Relaxed structures: In0.1875Al0.125Ga0.6875As/Al0.375Ga0.625As0.8125P0.1875 on GaAs(001)

Each layer is strained to the substrate's lattice, and an alloy is one quasirandom cell.

A superlattice of the two layers (Al11As44Ga32In5P4), relaxed in r2SCAN:
96
Lattice="7.9917 0 0 0 7.9917 0 0 0 34.1872" pbc="T T T"
Ga 0 3.994 0.74
In 0.002 0.004 0.777
Ga 3.995 4.032 0.751
In 3.993 7.949 0.755
As 1.982 4.001 2.179
As 6.009 4.001 2.178
As 2.004 7.986 2.392
As 5.988 7.986 2.387
Ga 1.987 2.053 3.681
Ga 6.004 2.052 3.679
Ga 1.974 5.937 3.692
Ga 6.015 5.938 3.69
As 7.991 2.007 5.128
As 3.996 2.102 5.056
As 3.995 5.888 5.053
As 7.989 5.981 5.144
Al -0.001 0 6.57
Ga 0 3.992 6.551
Ga 3.996 3.997 6.554
In 3.994 7.989 6.567
As 1.997 3.984 7.959
As 5.995 3.992 7.958
As 6.088 -0.001 8.096
As 1.899 7.988 8.098
Al 1.983 2.04 9.436
Ga 6.009 2.048 9.438
Ga 1.983 5.935 9.431
Ga 6.009 5.94 9.433
As 3.994 2.09 10.82
As 3.996 5.904 10.821
As 0.003 2.109 10.854
As 0 5.884 10.855
Ga 3.998 3.996 12.341
In 3.999 0.002 12.352
In 7.99 0.001 12.354
Ga 7.99 3.996 12.379
As 2.007 3.995 13.791
As 5.985 3.997 13.795
As 1.999 0.002 13.972
As 5.994 0.002 13.978
Ga 1.997 2.043 15.286
Ga 5.995 2.045 15.291
Ga 5.991 5.95 15.286
Ga 2.001 5.95 15.28
As 0.003 2.028 16.708
As 3.994 2.027 16.695
As 0.003 5.967 16.693
As 3.994 5.966 16.698
Ga 3.996 0.005 18.076
Ga 0.005 4.005 18.14
Ga 3.992 3.992 18.131
Al 0.001 7.987 18.085
As 5.988 4.009 19.533
As 2.003 7.982 19.5
As 5.99 7.983 19.496
As 2.005 4.008 19.554
Ga 1.998 1.984 20.921
Ga 5.994 1.995 20.904
Al 5.947 6.003 20.942
Al 2.046 6.014 20.96
As 4.005 1.987 22.319
As 7.983 1.986 22.337
P 4.006 6.009 22.317
As 7.984 6.011 22.308
Ga 3.999 4.039 23.665
Al 7.989 4.013 23.705
Al 4.041 7.949 23.703
Al 7.944 7.978 23.751
As 2.011 4.014 25.093
As 5.981 4.012 25.096
As 2.012 7.978 25.078
P 5.978 7.976 25.087
Ga 5.983 1.948 26.436
Ga 2.007 1.991 26.472
Ga 2.046 6.005 26.519
Ga 5.948 6.043 26.484
As 4.005 1.978 27.864
As 7.983 1.976 27.865
P 4.005 6.015 27.863
As 7.985 6.019 27.865
Ga 4.007 4.041 29.187
Ga 7.981 4.003 29.234
Ga 3.997 7.948 29.256
Al 0 7.986 29.311
As 2.016 4.022 30.604
As 5.977 4.022 30.625
As 2.017 7.973 30.704
As 5.976 7.973 30.707
Ga 2.017 2.043 32.032
Ga 5.975 2.038 32.04
Al 2.05 5.955 32.101
Al 5.942 5.96 32.11
As 0.002 2.084 33.42
As 0.002 5.907 33.437
As 3.993 2.089 33.463
P 3.994 5.891 33.465
